Relaxed point defects in GaSbO4 (P21/c)

Each is one defect in a periodic cell, named by the atoms that it adds and removes. Nearby atoms may have rearranged, and its site needn't be the most stable one. Unless it was free, the lattice is the bulk crystal's, which may come from another functional.

Ga in place of one Sb atom (Ga17O64Sb15, charge -2), loosely relaxed in r2SCAN:
96
Lattice="-6.0245 0 -9.2365 -6.0603 9.2523 0.0223 6.0603 9.2523 -0.0223" pbc="T T T"
Sb -9.052 4.634 -9.221
Ga -6.101 9.241 -9.229
O -7.55 3.725 -8.352
O -4.516 3.717 -8.351
O -7.549 8.353 -8.355
O -1.483 8.361 -8.382
O -7.547 12.99 -8.358
O -10.571 8.336 -8.315
O -4.514 8.332 -8.346
O -4.51 12.954 -8.35
O -6.014 6.029 -7.798
O -2.998 6.018 -7.835
O -9.054 10.648 -7.807
O -2.999 10.648 -7.825
O -6.017 10.677 -7.797
O 0.028 10.675 -7.819
O -2.999 15.244 -7.809
O -6.03 15.281 -7.796
Sb -4.484 2.279 -6.961
Ga -7.551 7.011 -6.988
Sb -4.515 16.23 -6.967
Sb -4.519 6.938 -6.931
Ga -1.484 6.943 -6.948
Ga -7.574 11.534 -6.947
Sb -4.523 11.569 -6.925
Ga -1.473 11.567 -6.936
O -3.012 7.834 -6.055
O -3.01 12.458 -6.054
O -6.011 3.223 -6.032
O -3.016 3.219 -6.045
O 0.015 7.847 -6.031
O -6.028 7.851 -6.014
O -6.047 12.483 -6.028
O -3.011 17.065 -6.024
O -4.524 5.549 -5.508
O -1.487 5.52 -5.511
O -7.546 10.141 -5.476
O -1.487 10.145 -5.511
O -4.524 10.17 -5.514
O 1.536 10.164 -5.526
O -4.527 14.81 -5.523
O -1.482 14.772 -5.51
Ga -3.012 4.626 -4.619
Sb 0.023 4.635 -4.63
Ga -9.074 9.241 -4.609
Sb -6.042 9.251 -4.608
Ga -3.01 9.263 -4.608
Sb 0.018 9.252 -4.631
Ga -3.012 13.877 -4.619
Sb 0.014 13.868 -4.632
O 1.523 8.358 -3.751
O -4.537 3.731 -3.729
O -1.5 3.702 -3.732
O -7.561 8.333 -3.704
O -1.5 8.34 -3.735
O -4.537 8.363 -3.741
O -1.497 12.946 -3.717
O -4.543 12.983 -3.73
O -3.008 6.032 -3.195
O -0.013 6.029 -3.208
O -6.056 10.651 -3.202
O -3.013 10.692 -3.216
O 0.022 10.656 -3.23
O 3.048 10.669 -3.207
O -3.014 15.297 -3.185
O 0.023 15.272 -3.211
Sb -1.505 2.313 -2.309
Ga 1.51 6.936 -2.325
Ga -4.511 6.97 -2.27
Sb -1.54 6.972 -2.278
Sb -1.508 11.526 -2.272
Ga 1.52 11.561 -2.314
Sb -1.501 16.187 -2.314
Ga -4.533 11.492 -2.229
O -3.026 3.233 -1.405
O -0.01 3.221 -1.441
O -6.067 7.827 -1.421
O 0.009 7.828 -1.443
O -3.03 7.854 -1.408
O 3.035 7.855 -1.436
O -3.025 12.512 -1.431
O 0.007 12.474 -1.443
O -1.507 5.533 -0.889
O 1.526 5.526 -0.887
O -4.534 10.15 -0.861
O 1.52 10.142 -0.88
O -1.513 10.167 -0.903
O 4.551 10.171 -0.915
O -1.514 14.802 -0.89
O 1.523 14.765 -0.881
Ga 0 4.625 -0.001
Ga -5.982 9.263 0.012
Ga -3.03 9.251 0.01
Sb 3.031 9.252 -0.013
Sb -3.032 13.87 0.004
Ga 0 13.877 -0.001

Ga in place of one Sb atom (Ga17O64Sb15, charge -1, atomic moments summing to 0.8 μB), relaxed in r2SCAN:
96
Lattice="-6.0245 0 -9.2365 -6.0603 9.2523 0.0223 6.0603 9.2523 -0.0223" pbc="T T T"
Sb -9.053 4.629 -9.222
Ga -12.039 9.241 -9.209
O -7.548 3.727 -8.353
O -1.49 8.356 -8.377
O -7.549 12.99 -8.358
O -4.515 3.713 -8.349
O -10.566 8.348 -8.324
O -7.541 8.346 -8.338
O -4.517 8.334 -8.346
O -4.511 12.954 -8.348
O -6.023 1.423 -7.811
O -6.021 6.036 -7.801
O -3.001 6.019 -7.834
O -9.056 10.642 -7.828
O -3 10.648 -7.827
O -6.024 10.669 -7.798
O -6.029 15.288 -7.802
O -2.995 15.256 -7.817
Sb -4.487 2.285 -6.951
Sb -4.517 16.229 -6.968
Sb -4.517 6.938 -6.929
Ga -1.486 6.941 -6.945
Ga -7.549 6.958 -6.939
Ga -7.571 11.546 -6.945
Sb -4.522 11.569 -6.925
Ga -1.477 11.567 -6.938
O -3.013 7.835 -6.055
O -3.01 12.459 -6.054
O -6.016 3.219 -6.03
O -3.013 3.214 -6.048
O -6.034 7.854 -6.021
O 0.017 7.852 -6.038
O -6.045 12.484 -6.031
O -3.005 17.074 -6.037
O -4.528 5.545 -5.508
O -1.491 5.523 -5.511
O -7.547 10.144 -5.48
O -1.486 10.146 -5.511
O -4.525 10.169 -5.514
O 1.539 10.161 -5.53
O -4.524 14.814 -5.526
O -1.481 14.763 -5.502
Ga -3.012 4.626 -4.62
Sb 0.02 4.641 -4.638
Ga -9.073 9.246 -4.601
Sb -6.043 9.251 -4.608
Ga -3.012 9.257 -4.616
Sb 0.018 9.251 -4.631
Ga -3.012 13.878 -4.62
Sb 0.016 13.862 -4.624
O -4.532 3.728 -3.728
O -1.496 3.706 -3.731
O -7.559 8.334 -3.704
O -1.502 8.342 -3.731
O -4.537 8.36 -3.738
O 1.523 8.357 -3.75
O -1.499 12.941 -3.713
O -4.543 12.992 -3.738
O -3.011 6.037 -3.191
O -0.008 6.032 -3.209
O -6.05 10.649 -3.197
O -3.019 10.682 -3.203
O 0.019 10.651 -3.223
O 3.049 10.668 -3.206
O -3.014 15.297 -3.185
O 0.022 15.271 -3.208
Sb -1.506 2.313 -2.312
Ga 1.513 6.936 -2.323
Ga -4.513 6.958 -2.272
Sb -1.536 6.966 -2.289
Ga -4.536 11.544 -2.278
Sb -1.507 11.527 -2.27
Ga 1.522 11.563 -2.317
Sb -1.502 16.186 -2.315
O -3.023 3.232 -1.406
O -0.004 3.215 -1.439
O -6.06 7.834 -1.419
O -0.001 7.828 -1.427
O -3.027 7.861 -1.389
O 3.036 7.855 -1.435
O -3.029 12.5 -1.423
O 0.005 12.467 -1.437
O -1.509 5.538 -0.89
O 1.524 5.525 -0.887
O 1.526 10.147 -0.885
O -4.543 10.158 -0.879
O -1.518 10.155 -0.893
O 4.553 10.17 -0.915
O -1.513 14.802 -0.891
O 1.525 14.766 -0.881
Ga 0.001 4.625 -0.002
Ga -3.03 9.252 0.01
Ga -0.045 9.263 -0.008
Sb 3.031 9.252 -0.013
Sb -3.032 13.874 0.005
Ga 0 13.878 -0.001

Sb in place of one O atom (Ga16O63Sb17, charge +1), loosely relaxed in r2SCAN:
96
Lattice="-6.0245 0 -9.2365 -6.0603 9.2523 0.0223 6.0603 9.2523 -0.0223" pbc="T T T"
Ga -6.06 4.609 -9.23
Sb -3.003 13.847 -9.224
O -7.596 12.958 -8.512
O -4.53 3.777 -8.434
O -10.78 8.142 -8.399
O -4.463 8.19 -8.404
O -1.543 8.303 -8.43
O -7.567 3.709 -8.347
O -4.538 12.949 -8.328
O -7.314 8.479 -8.092
O -5.757 10.525 -7.851
O -0.1 10.593 -7.854
O -6.032 6.01 -7.775
O -3.02 10.617 -7.811
O -3 15.267 -7.827
O -2.927 5.865 -7.742
O -6.14 15.13 -7.703
Sb -7.668 10.439 -7.324
Sb -4.483 2.193 -7.033
Ga -1.497 7.133 -6.967
Ga -7.535 6.913 -6.862
Sb -4.514 6.873 -6.909
Ga -1.473 11.518 -6.948
Sb -4.483 11.587 -6.87
Sb -4.557 16.131 -6.937
Ga -7.662 13.503 -6.785
O -5.995 3.182 -6.073
O -3.027 7.824 -6.055
O -9.112 7.851 -6.071
O -3.001 3.445 -5.952
O 0.014 7.836 -6.043
O -2.98 12.458 -6.034
O -6.066 12.56 -6.046
O -5.982 7.804 -5.942
O -1.414 5.526 -5.451
O -1.501 10.106 -5.484
O -4.515 14.783 -5.465
O -1.489 14.752 -5.502
O -4.536 5.564 -5.432
O -7.524 9.982 -5.41
O 1.529 10.126 -5.418
O -4.552 10.183 -5.445
Sb 0.013 13.812 -4.666
Sb 0.011 9.226 -4.61
Ga -3.001 9.257 -4.596
Ga -2.978 13.865 -4.61
Sb -5.989 9.15 -4.504
Ga 2.986 9.177 -4.545
Sb -5.974 13.841 -4.48
Ga -3.088 4.585 -4.437
O -4.588 3.685 -3.679
O -1.487 3.718 -3.67
O -7.579 8.274 -3.706
O -4.474 8.311 -3.672
O -1.508 8.273 -3.732
O 1.488 8.27 -3.721
O -4.482 12.911 -3.719
O -1.496 12.901 -3.74
O -3.004 1.405 -3.192
O -3.035 6 -3.152
O 0.002 5.997 -3.177
O -6.096 10.649 -3.236
O -3.013 10.61 -3.151
O 0.015 10.608 -3.203
O -3.019 15.234 -3.18
O -0.002 15.209 -3.218
Sb -1.521 2.297 -2.285
Ga -4.575 6.886 -2.274
Sb -1.534 6.902 -2.307
Ga 1.531 6.939 -2.334
Ga -4.564 11.51 -2.313
Sb -1.493 11.51 -2.308
Ga 1.517 11.523 -2.328
Sb -1.518 16.149 -2.334
O -0.015 3.214 -1.457
O 3.039 7.843 -1.456
O -0.036 17.051 -1.471
O -3.04 7.798 -1.395
O -0.032 7.771 -1.449
O -3.042 12.432 -1.431
O 0.001 12.448 -1.444
O 3.01 12.469 -1.424
O -4.749 10.089 -1.018
O -1.535 5.534 -0.874
O 1.466 5.592 -0.937
O -1.422 10.135 -0.917
O 1.522 10.086 -0.944
O 4.493 10.143 -0.93
O -1.532 14.79 -0.913
O 1.523 14.764 -0.866
Sb 2.944 4.657 -0.162
Ga 0.056 9.11 -0.139
Sb -3.24 9.253 -0.085
Ga 0.014 13.86 -0.119
Sb 2.997 9.24 -0.02
Ga 5.97 9.239 -0.021

Sb in place of one O atom (Ga16O63Sb17, charge +3), loosely relaxed in r2SCAN:
96
Lattice="-6.0245 0 -9.2365 -6.0603 9.2523 0.0223 6.0603 9.2523 -0.0223" pbc="T T T"
Ga -6.034 13.829 -9.232
O -7.57 3.709 -8.508
O -4.505 3.783 -8.396
O -4.528 8.193 -8.411
O -7.527 8.307 -8.449
O -4.468 12.939 -8.392
O -7.533 12.963 -8.368
O -10.567 8.278 -8.338
O -1.421 8.498 -8.267
O -2.963 6.024 -7.829
O -3.156 10.472 -7.805
O -8.891 10.561 -7.827
O -5.989 10.638 -7.793
O -2.906 15.118 -7.756
O -6.017 15.277 -7.79
O -6.151 5.931 -7.686
Sb -1.248 10.833 -7.172
Sb -4.445 2.197 -7.016
Sb -4.508 6.865 -6.914
Ga -1.475 6.88 -6.857
Ga -7.529 7.251 -6.938
Ga -7.505 11.551 -6.931
Sb -4.526 11.587 -6.923
Ga -1.548 13.767 -6.891
Sb -4.509 16.134 -6.907
O -2.991 3.16 -6.099
O -9.08 7.848 -6.062
O -3.015 7.828 -6.063
O -5.983 7.9 -6.066
O -6.021 12.507 -6.056
O -2.916 12.504 -6.148
O -0.17 12.674 -6.095
O 0.055 7.837 -6.022
O -4.521 5.516 -5.463
O -1.486 5.491 -5.482
O -7.523 10.13 -5.458
O -4.494 14.753 -5.478
O -1.454 10.032 -5.396
O 1.556 10.12 -5.363
O -4.486 10.23 -5.45
O -1.505 14.815 -5.38
Ga -2.99 4.538 -4.662
Ga -3.034 9.181 -4.56
Sb -6.019 9.257 -4.603
Sb -6.044 13.85 -4.594
Ga -2.98 18.488 -4.571
Sb 0.111 9.137 -4.5
Sb 0.072 13.797 -4.521
Ga -3.057 13.825 -4.439
O -1.486 3.621 -3.763
O -7.528 8.237 -3.761
O -4.543 8.297 -3.757
O -4.486 3.614 -3.748
O 1.605 8.23 -3.691
O -1.494 8.26 -3.744
O -4.556 12.89 -3.745
O -1.504 12.917 -3.689
O -2.994 5.963 -3.163
O 0.013 5.956 -3.189
O 0.005 10.583 -3.171
O 0.044 15.2 -3.191
O -6.033 10.549 -3.112
O -3.003 10.605 -3.144
O 3.085 10.566 -3.132
O -3.029 15.22 -3.142
Ga -4.497 6.9 -2.368
Sb -1.503 16.107 -2.367
Sb -1.488 2.267 -2.316
Sb -1.501 6.918 -2.32
Ga 1.515 6.902 -2.293
Ga -4.524 11.52 -2.294
Sb -1.502 11.527 -2.274
Ga 1.53 11.486 -2.324
O -3.025 3.206 -1.464
O 0.009 3.191 -1.467
O -6.053 7.757 -1.512
O -0.005 7.834 -1.468
O 0.025 12.437 -1.45
O 3.108 7.803 -1.441
O -3.038 7.854 -1.439
O -3.03 12.464 -1.414
O -1.498 5.559 -0.894
O 1.555 5.576 -0.893
O -1.498 10.14 -0.891
O 1.532 10.097 -0.9
O -1.489 14.782 -0.896
O 1.476 14.819 -0.893
O -4.588 10.149 -0.782
O 4.573 10.186 -0.817
Sb -3.081 4.642 -0.158
Ga 0.073 4.627 -0.163
Ga -6.029 9.012 -0.199
Sb 3 9.15 -0.069
Sb -3.024 9.237 -0.016
Ga 0.017 9.245 -0.015
Sb -3.01 13.872 0.004

Sb in place of one O atom (Ga16O63Sb17, charge +5), loosely relaxed in r2SCAN:
96
Lattice="-6.0245 0 -9.2365 -6.0603 9.2523 0.0223 6.0603 9.2523 -0.0223" pbc="T T T"
Sb -9.059 9.239 -9.185
Sb -3.009 9.239 -9.225
Ga -6.034 9.263 -9.234
Sb -5.991 1.663 -9.065
Ga -6.028 4.839 -9.149
Ga -6.125 16.751 -9.083
O -7.5 3.651 -8.36
O -4.505 12.948 -8.363
O -7.539 12.984 -8.378
O -4.534 3.628 -8.338
O -10.614 8.306 -8.298
O -4.511 8.337 -8.33
O -1.508 8.339 -8.302
O -7.56 8.366 -8.325
O -3.003 6.004 -7.78
O -9.104 10.674 -7.759
O -6.024 10.675 -7.82
O -2.955 10.665 -7.803
O -2.989 15.252 -7.788
O -6.005 15.385 -7.821
O -6.031 6.072 -7.749
Ga -7.535 6.955 -6.891
Sb -4.517 6.963 -6.902
Ga -7.484 11.559 -6.929
Sb -4.54 11.561 -6.939
Sb -4.446 16.201 -6.804
Sb -4.336 2.475 -6.699
Ga -1.552 6.939 -6.74
Ga -1.638 11.678 -6.7
O -6.044 3.192 -6.084
O -2.832 3.315 -5.974
O -9.021 7.868 -6.004
O -6.035 7.867 -6.016
O -3.04 7.852 -5.997
O 0.035 7.856 -6.019
O -6.024 12.525 -6.031
O -3.108 12.522 -6.005
O -1.459 10.146 -5.554
O 1.502 10.164 -5.601
O -4.53 5.518 -5.528
O -7.55 10.188 -5.478
O -4.522 10.197 -5.509
O -4.518 14.803 -5.473
O -1.491 14.758 -5.496
O -1.48 5.558 -5.45
Ga -3.015 4.723 -4.55
Sb 0.023 4.658 -4.617
Sb 0.008 9.25 -4.598
Ga -9.066 9.253 -4.614
Sb -6.044 9.275 -4.634
Ga -3.026 9.261 -4.616
Ga -3.009 13.885 -4.575
Sb 0.012 13.879 -4.623
O -4.533 3.682 -3.807
O 1.536 8.37 -3.774
O -1.496 12.92 -3.761
O -1.481 3.796 -3.67
O -1.518 8.347 -3.729
O -7.564 8.354 -3.733
O -4.553 8.39 -3.734
O -4.56 13.024 -3.699
O 2.992 10.654 -3.254
O 0.009 6.046 -3.181
O -3.004 6.06 -3.154
O 0.002 10.635 -3.201
O -6.063 10.689 -3.2
O -2.994 10.667 -3.217
O 0.013 15.245 -3.221
O -3.065 15.267 -3.173
Ga -4.473 11.595 -2.473
Sb -1.59 2.322 -2.448
Ga -4.515 6.951 -2.403
Sb -1.548 16.169 -2.434
Sb -1.504 6.981 -2.284
Ga 1.508 6.99 -2.31
Ga 1.505 11.545 -2.319
Sb -1.512 11.554 -2.305
O -6.074 7.85 -1.561
O 0.005 12.458 -1.482
O -3.029 3.254 -1.441
O -3.061 7.89 -1.399
O -0.002 7.861 -1.41
O 3.075 7.881 -1.443
O -3.016 12.544 -1.449
O -0.021 3.05 -1.284
O 1.518 5.529 -0.851
O -1.513 5.551 -0.868
O -1.55 10.195 -0.858
O 1.543 10.159 -0.868
O 4.547 10.236 -0.931
O -4.506 10.255 -0.882
O 1.483 14.837 -0.839
O -1.454 14.936 -0.821
Ga 0.013 13.725 -0.072
Sb -3.005 13.913 0.006
Sb 3.021 13.889 -0.013

Sb in place of one O atom (Ga16O63Sb17, charge +2, atomic moments summing to 0.9 μB), loosely relaxed in r2SCAN:
96
Lattice="-6.0245 0 -9.2365 -6.0603 9.2523 0.0223 6.0603 9.2523 -0.0223" pbc="T T T"
Ga -6.064 4.609 -9.235
Sb -3.004 13.842 -9.226
O -7.591 12.961 -8.524
O -7.563 3.703 -8.352
O -4.524 3.763 -8.431
O -10.714 8.164 -8.377
O -4.476 8.187 -8.416
O -1.529 8.308 -8.438
O -4.545 12.942 -8.333
O -7.457 8.507 -8.149
O -0.084 10.589 -7.858
O -6.048 6.026 -7.782
O -5.75 10.483 -7.83
O -3.013 10.609 -7.812
O -3.007 15.255 -7.817
O -2.918 5.861 -7.742
O -6.153 15.139 -7.697
Sb -7.647 10.581 -7.259
Sb -4.493 2.193 -7.054
Ga -1.501 7.166 -6.967
Ga -1.472 11.521 -6.952
Sb -4.521 6.874 -6.916
Sb -4.467 11.586 -6.873
Sb -4.554 16.118 -6.917
Ga -7.555 6.89 -6.842
Ga -7.654 13.582 -6.822
O -5.987 3.182 -6.086
O -3.037 7.835 -6.068
O 0.02 7.844 -6.05
O -6.087 12.549 -6.072
O -3.051 17.077 -6.066
O -2.986 3.415 -6.017
O -6.004 7.836 -5.99
O -2.974 12.461 -6.038
O -1.498 10.112 -5.491
O -1.488 14.745 -5.49
O -4.529 14.762 -5.464
O -1.441 5.521 -5.431
O -4.532 5.554 -5.446
O -7.525 9.997 -5.389
O 1.533 10.142 -5.439
O -4.552 10.193 -5.435
Sb 0.016 13.807 -4.663
Sb 0.011 9.234 -4.613
Ga -2.999 9.253 -4.598
Ga -2.984 13.857 -4.601
Sb -5.984 9.146 -4.502
Ga 2.988 9.172 -4.546
Sb -5.984 13.825 -4.475
Ga -3.085 4.579 -4.449
O -4.579 3.671 -3.697
O -1.498 3.69 -3.69
O -7.573 8.26 -3.717
O -4.472 8.294 -3.688
O -1.507 8.264 -3.745
O 1.486 8.279 -3.73
O -4.49 12.889 -3.73
O -1.494 12.892 -3.748
O 0.005 5.986 -3.173
O -6.082 10.616 -3.198
O 0.003 10.586 -3.177
O 3.054 10.642 -3.206
O -3.026 15.227 -3.169
O 0.001 15.204 -3.213
O -3.038 5.997 -3.145
O -3.01 10.597 -3.144
Sb -1.521 2.285 -2.282
Ga -4.57 6.884 -2.276
Sb -1.532 6.9 -2.311
Ga 1.526 6.946 -2.332
Ga -4.558 11.503 -2.305
Sb -1.505 11.517 -2.313
Ga 1.519 11.518 -2.327
Sb -1.516 16.15 -2.334
O -0.012 3.209 -1.461
O 3.039 7.846 -1.462
O -3.047 12.453 -1.452
O -0.024 17.058 -1.469
O -3.027 7.81 -1.377
O -0.041 7.791 -1.449
O -0.002 12.434 -1.448
O 3.011 12.465 -1.427
O -4.677 10.099 -0.955
O -1.539 5.533 -0.876
O 1.457 5.597 -0.919
O 1.516 10.091 -0.935
O 4.508 10.142 -0.922
O -1.482 10.164 -0.859
O -1.528 14.8 -0.909
O 1.523 14.769 -0.861
Sb 2.944 4.658 -0.171
Ga 0.047 9.126 -0.131
Ga 0.018 13.857 -0.135
Sb -3.177 9.224 -0.041
Sb 3.001 9.239 -0.026
Ga 5.994 9.225 -0.036

Sb in place of one O atom (Ga16O63Sb17, charge +4, atomic moments summing to 0.8 μB), loosely relaxed in r2SCAN:
96
Lattice="-6.0245 0 -9.2365 -6.0603 9.2523 0.0223 6.0603 9.2523 -0.0223" pbc="T T T"
Sb -9.057 4.639 -9.223
Ga -6.002 4.838 -9.157
Sb -9.037 9.237 -9.187
Sb -3.01 9.241 -9.235
Sb -6.026 1.633 -9.063
Ga -6.115 16.754 -9.085
O -7.504 3.672 -8.351
O -4.523 3.707 -8.404
O -7.543 8.328 -8.352
O -4.504 12.949 -8.363
O -7.54 13.004 -8.375
O -10.609 8.313 -8.294
O -4.507 8.337 -8.332
O -1.508 8.335 -8.308
O -2.999 6.023 -7.783
O -8.996 10.632 -7.785
O -6.023 10.672 -7.817
O -2.946 10.667 -7.803
O -2.995 15.252 -7.783
O -5.999 15.391 -7.817
O -6.025 6.072 -7.746
Ga -7.532 6.953 -6.894
Sb -4.514 6.965 -6.899
Ga -7.501 11.566 -6.923
Sb -4.538 11.557 -6.945
Sb -4.387 2.383 -6.768
Sb -4.442 16.208 -6.798
Ga -1.551 6.941 -6.744
Ga -1.624 11.701 -6.683
O -0.018 12.489 -6.056
O -2.901 3.276 -6.001
O -9.015 7.873 -6.003
O -6.033 7.881 -6.024
O -3.035 7.865 -6.001
O 0.033 7.852 -6.011
O -6.026 12.525 -6.037
O -3.117 12.526 -6.003
O -1.492 5.538 -5.468
O -4.532 5.55 -5.504
O -1.442 10.149 -5.545
O 1.535 10.131 -5.5
O -7.543 10.194 -5.457
O -4.514 10.201 -5.508
O -4.524 14.805 -5.47
O -1.502 14.789 -5.478
Ga -3.034 4.682 -4.578
Sb 0.015 4.654 -4.621
Sb 0.024 9.243 -4.577
Ga -9.064 9.25 -4.592
Sb -6.036 9.279 -4.633
Ga -3.015 9.272 -4.62
Ga -3.012 13.891 -4.571
Sb 0.006 13.881 -4.628
O -4.542 3.709 -3.768
O -1.492 3.775 -3.694
O -1.519 8.347 -3.728
O 1.537 8.332 -3.745
O -7.557 8.352 -3.729
O -4.546 8.386 -3.741
O -1.506 12.935 -3.743
O -4.568 13.023 -3.698
O -3 6.049 -3.161
O -0.005 6.035 -3.189
O 0.001 10.637 -3.19
O -6.055 10.684 -3.198
O -3 10.67 -3.215
O 2.984 10.66 -3.248
O 0.011 15.246 -3.217
O -3.059 15.263 -3.173
Ga -4.478 11.599 -2.452
Sb -1.59 2.317 -2.448
Ga -4.512 6.941 -2.412
Sb -1.548 16.167 -2.429
Sb -1.509 6.976 -2.286
Ga 1.505 6.981 -2.306
Sb -1.515 11.559 -2.306
Ga 1.504 11.56 -2.32
O -6.066 7.852 -1.565
O 0 12.459 -1.472
O -3.012 12.552 -1.455
O -3.025 3.26 -1.437
O -3.066 7.888 -1.405
O -0.009 7.862 -1.419
O 3.077 7.876 -1.441
O -0.034 3.042 -1.293
O 4.506 10.2 -0.989
O -1.506 5.554 -0.867
O 1.525 5.573 -0.883
O -1.536 10.179 -0.883
O 1.537 10.163 -0.868
O -4.494 10.267 -0.863
O 1.486 14.84 -0.834
O -1.45 14.943 -0.818
Ga 0.009 13.728 -0.066
Sb 3.044 4.673 -0.02
Ga -0.005 9.259 0

Sb in place of one Ga atom (Ga15O64Sb17, charge +2), loosely relaxed in r2SCAN:
96
Lattice="-6.0245 0 -9.2365 -6.0603 9.2523 0.0223 6.0603 9.2523 -0.0223" pbc="T T T"
Ga -6.027 4.631 -9.23
Sb -8.981 9.246 -9.219
O -1.494 8.372 -8.377
O -7.546 12.99 -8.357
O -7.55 3.721 -8.349
O -4.514 3.689 -8.345
O -10.562 8.333 -8.327
O -7.523 8.345 -8.339
O -4.526 8.326 -8.348
O -4.514 12.963 -8.349
O -6.015 1.402 -7.825
O -6.02 6.035 -7.794
O -2.991 6.031 -7.837
O -9.065 10.64 -7.817
O -2.997 10.638 -7.841
O -6.024 10.666 -7.805
O -6.022 15.326 -7.817
O -3.002 15.283 -7.835
Sb -4.484 2.342 -6.9
Ga -7.54 6.923 -6.907
Sb -4.518 6.93 -6.923
Ga -1.489 6.882 -6.88
Ga -7.533 11.568 -6.918
Sb -4.526 11.565 -6.931
Ga -1.517 11.596 -6.912
Sb -4.512 16.154 -6.889
O -3.006 7.838 -6.069
O 0.026 7.878 -6.077
O -3.026 12.462 -6.053
O -6.036 3.219 -6.044
O -2.983 3.217 -6.047
O -9.074 7.841 -6.047
O -6.033 7.849 -6.02
O -6.035 12.489 -6.028
O 1.534 10.173 -5.552
O -4.522 5.539 -5.507
O -1.486 5.518 -5.494
O -7.548 10.146 -5.474
O -1.485 10.15 -5.521
O -4.522 10.172 -5.507
O -4.522 14.785 -5.497
O -1.487 14.772 -5.498
Ga -3.012 0 -4.62
Sb -6.042 4.626 -4.609
Ga -3.016 4.636 -4.617
Sb -6.039 9.247 -4.613
Ga -3.012 9.252 -4.62
Sb 0.015 9.257 -4.628
Sb -6.042 13.878 -4.609
Ga -3.008 13.868 -4.623
O 1.524 8.358 -3.767
O -4.537 3.732 -3.743
O -1.502 3.72 -3.743
O -7.559 8.331 -3.689
O -1.502 8.331 -3.735
O -4.539 8.355 -3.72
O -4.538 12.986 -3.746
O -1.501 12.965 -3.734
O -2.998 6.042 -3.187
O 0.011 6.015 -3.213
O -6.05 10.626 -3.163
O -3.018 10.667 -3.172
O 0.009 10.654 -3.22
O 3.05 10.664 -3.194
O -3.042 15.287 -3.193
O 0.012 15.286 -3.197
Sb -1.512 2.35 -2.351
Ga -4.535 11.62 -2.359
Ga -4.507 6.91 -2.328
Sb -1.499 6.94 -2.31
Ga 1.509 6.937 -2.322
Sb -1.506 11.573 -2.317
Ga 1.516 11.58 -2.333
Sb -1.54 16.163 -2.341
O -3.022 3.221 -1.405
O -0.003 3.177 -1.422
O 0 7.839 -1.436
O -3.027 7.867 -1.4
O 3.04 7.863 -1.424
O -3.033 12.473 -1.404
O -0.004 12.469 -1.446
O -0.008 17.103 -1.417
O -1.511 5.542 -0.892
O 1.522 5.514 -0.883
O -4.53 10.133 -0.865
O -1.498 10.179 -0.892
O 1.499 10.159 -0.901
O 4.537 10.17 -0.915
O -1.51 14.815 -0.896
O 1.525 14.784 -0.892
Sb -3.03 4.626 0.009
Sb -6.06 9.252 0.02
Ga 0 9.252 -0.002
Sb 2.957 9.258 -0.021
Sb -3.03 13.878 0.009
Ga 0.002 13.873 -0.011
